Relaxed structures: Fm-3m Rh(100) on Pnma SrHfO3(010)

5 cells of Rh(100) on 1 of SrHfO3(010), with [031] along [001]; the film is strained by −3.7% and −4.0% in the plane and +3.4% along its normal. The learned potential PET-MAD placed the film on the substrate, for up to three pairs of terminations. DFT then relaxed up to 6 Å on each side of the interface, with the rest of the substrate held and the rest of the film rigid, and the same atoms of each slab alone.

The interface (Hf10O30Rh35Sr10), relaxed in r2SCAN+rVV10:
85
Lattice="5.7614 0 0 0 5.779 0 0 0 46.08" pbc="T T F"
O 3.241 2.734 6.852
O 5.402 5.622 6.851
Sr 2.999 0.218 6.991
Sr 5.648 3.11 6.995
O 1.177 1.712 8.613
O 1.706 4.602 8.614
Hf 0.015 0.022 8.847
Hf 2.866 2.91 8.847
O 4.068 1.192 9.135
O 4.577 4.08 9.135
O 0.386 0.096 10.93
Sr 5.743 2.741 10.947
O 2.497 2.986 10.93
Sr 2.902 5.629 10.946
O 4.139 1.263 12.67
O 4.503 4.152 12.67
Hf 0 0 12.961
Hf 2.881 2.889 12.961
O 1.258 1.627 13.253
O 1.622 4.516 13.253
Sr 2.851 0.141 14.998
O 3.273 2.81 14.998
Sr 0.03 3.031 14.998
O 5.369 5.7 14.998
O 1.258 1.627 16.743
O 1.622 4.516 16.743
Hf 0 0 17.035
Hf 2.881 2.889 17.035
O 4.139 1.263 17.326
O 4.503 4.152 17.326
O 0.393 0.079 19.071
Sr 5.731 2.748 19.071
O 2.488 2.969 19.071
Sr 2.91 5.638 19.071
O 4.145 1.266 20.798
O 4.5 4.157 20.803
Hf 0.001 0.002 21.102
Hf 2.882 2.889 21.099
O 1.264 1.624 21.395
O 1.619 4.512 21.395
Sr 2.85 0.149 23.147
O 3.315 2.795 23.142
Sr 0.031 3.049 23.142
O 5.343 5.695 23.147
O 1.272 1.582 24.732
O 1.592 4.462 24.723
Hf 0.028 0.013 25.133
Hf 2.835 2.898 25.12
O 4.024 1.116 25.376
O 4.595 4.037 25.37
Rh 3.803 0.772 27.436
Rh 4.935 4.156 27.435
Rh 0.382 1.871 27.628
Rh 1.512 5.329 27.626
Rh 2.648 3.034 27.777
Rh 5.538 0.136 29.488
Rh 2.087 1.275 29.531
Rh 4.408 2.44 29.534
Rh 0.907 3.624 29.538
Rh 3.271 4.785 29.524
Rh 3.823 0.717 31.479
Rh 0.364 1.874 31.486
Rh 2.668 3.025 31.478
Rh 4.97 4.19 31.481
Rh 1.514 5.339 31.475
Rh 5.548 0.139 33.444
Rh 2.091 1.295 33.444
Rh 4.396 2.451 33.444
Rh 0.939 3.606 33.444
Rh 3.244 4.762 33.444
Rh 3.821 0.717 35.397
Rh 0.364 1.873 35.397
Rh 2.668 3.029 35.397
Rh 4.973 4.185 35.397
Rh 1.516 5.341 35.397
Rh 5.55 0.138 37.345
Rh 2.094 1.294 37.345
Rh 4.398 2.45 37.345
Rh 0.941 3.606 37.345
Rh 3.246 4.761 37.345
Rh 3.825 0.717 39.256
Rh 0.368 1.873 39.256
Rh 2.673 3.029 39.256
Rh 4.977 4.185 39.256
Rh 1.52 5.34 39.256

The strained slab of Fm-3m Rh(100) alone (Rh35), relaxed in r2SCAN+rVV10:
35
Lattice="5.7614 0 0 0 5.779 0 0 0 25.6" pbc="T T F"
Rh 3.838 0.722 6.988
Rh 0.381 1.878 6.988
Rh 2.686 3.034 6.988
Rh 4.99 4.189 6.988
Rh 1.534 5.345 6.988
Rh 5.563 0.143 8.899
Rh 2.106 1.299 8.899
Rh 4.411 2.454 8.899
Rh 0.954 3.61 8.899
Rh 3.259 4.766 8.899
Rh 3.833 0.722 10.847
Rh 0.376 1.877 10.847
Rh 2.681 3.033 10.847
Rh 4.985 4.189 10.847
Rh 1.529 5.345 10.847
Rh 5.561 0.144 12.8
Rh 2.104 1.3 12.8
Rh 4.409 2.455 12.8
Rh 0.952 3.611 12.8
Rh 3.256 4.767 12.8
Rh 3.834 0.722 14.754
Rh 0.377 1.878 14.754
Rh 2.681 3.034 14.754
Rh 4.986 4.19 14.754
Rh 1.529 5.345 14.754
Rh 5.563 0.143 16.701
Rh 2.107 1.299 16.701
Rh 4.411 2.454 16.701
Rh 0.954 3.61 16.701
Rh 3.259 4.766 16.701
Rh 3.838 0.722 18.612
Rh 0.381 1.878 18.612
Rh 2.686 3.034 18.612
Rh 4.99 4.189 18.612
Rh 1.533 5.345 18.612

The interface (Hf10O30Rh35Sr10), relaxed in r2SCAN+rVV10:
85
Lattice="5.7614 0 0 0 5.779 0 0 0 46.08" pbc="T T F"
O 4.414 4.239 6.646
O 4.234 1.351 6.653
Hf 5.706 0.008 6.902
Hf 2.937 2.899 6.902
O 1.383 1.493 7.083
O 1.503 4.384 7.084
Sr 2.836 0.076 8.716
Sr 0.044 2.965 8.712
O 3.25 2.837 8.841
O 5.396 5.722 8.841
O 1.238 1.646 10.582
O 1.643 4.537 10.585
Hf 2.87 2.878 10.887
Hf 0.008 5.767 10.888
O 4.139 1.263 11.165
O 4.503 4.152 11.165
O 0.393 0.079 12.911
Sr 5.731 2.748 12.911
O 2.488 2.969 12.911
Sr 2.91 5.638 12.911
O 4.139 1.263 14.656
O 4.503 4.152 14.656
Hf 0 0 14.947
Hf 2.881 2.889 14.947
O 1.258 1.627 15.239
O 1.622 4.516 15.239
Sr 2.851 0.141 16.984
O 3.273 2.81 16.984
Sr 0.03 3.031 16.984
O 5.369 5.7 16.984
O 1.258 1.627 18.729
O 1.622 4.516 18.729
Hf 0 0 19.02
Hf 2.881 2.889 19.02
O 4.139 1.263 19.312
O 4.503 4.152 19.312
Sr 5.739 2.746 21.032
Sr 2.897 5.634 21.034
O 0.389 0.076 21.055
O 2.493 2.986 21.056
O 4.14 1.266 22.754
O 4.507 4.15 22.799
Hf 5.746 0.014 23.102
Hf 2.889 2.899 23.104
O 1.277 1.612 23.32
O 1.603 4.499 23.357
Sr 2.864 0.193 24.927
Sr 5.75 3.036 24.904
O 3.317 2.732 25.125
O 5.331 5.752 25.122
Rh 5.025 0.164 27.233
Rh 3.685 2.539 27.261
Rh 1.461 1.356 27.615
Rh 2.629 4.814 27.637
Rh 0.315 3.677 27.666
Rh 3.226 0.785 29.416
Rh 5.462 1.916 29.417
Rh 2.052 3.073 29.484
Rh 4.346 4.245 29.467
Rh 0.89 5.413 29.483
Rh 4.921 0.199 31.412
Rh 1.467 1.353 31.406
Rh 3.776 2.504 31.411
Rh 0.312 3.663 31.414
Rh 2.622 4.822 31.416
Rh 3.196 0.774 33.374
Rh 5.501 1.93 33.374
Rh 2.044 3.086 33.374
Rh 4.349 4.242 33.374
Rh 0.892 5.397 33.374
Rh 4.926 0.197 35.327
Rh 1.469 1.353 35.327
Rh 3.774 2.509 35.327
Rh 0.317 3.664 35.327
Rh 2.621 4.82 35.327
Rh 3.199 0.773 37.275
Rh 5.503 1.929 37.275
Rh 2.047 3.085 37.275
Rh 4.351 4.241 37.275
Rh 0.894 5.397 37.275
Rh 4.93 0.197 39.186
Rh 1.474 1.353 39.186
Rh 3.778 2.508 39.186
Rh 0.321 3.664 39.186
Rh 2.626 4.82 39.186
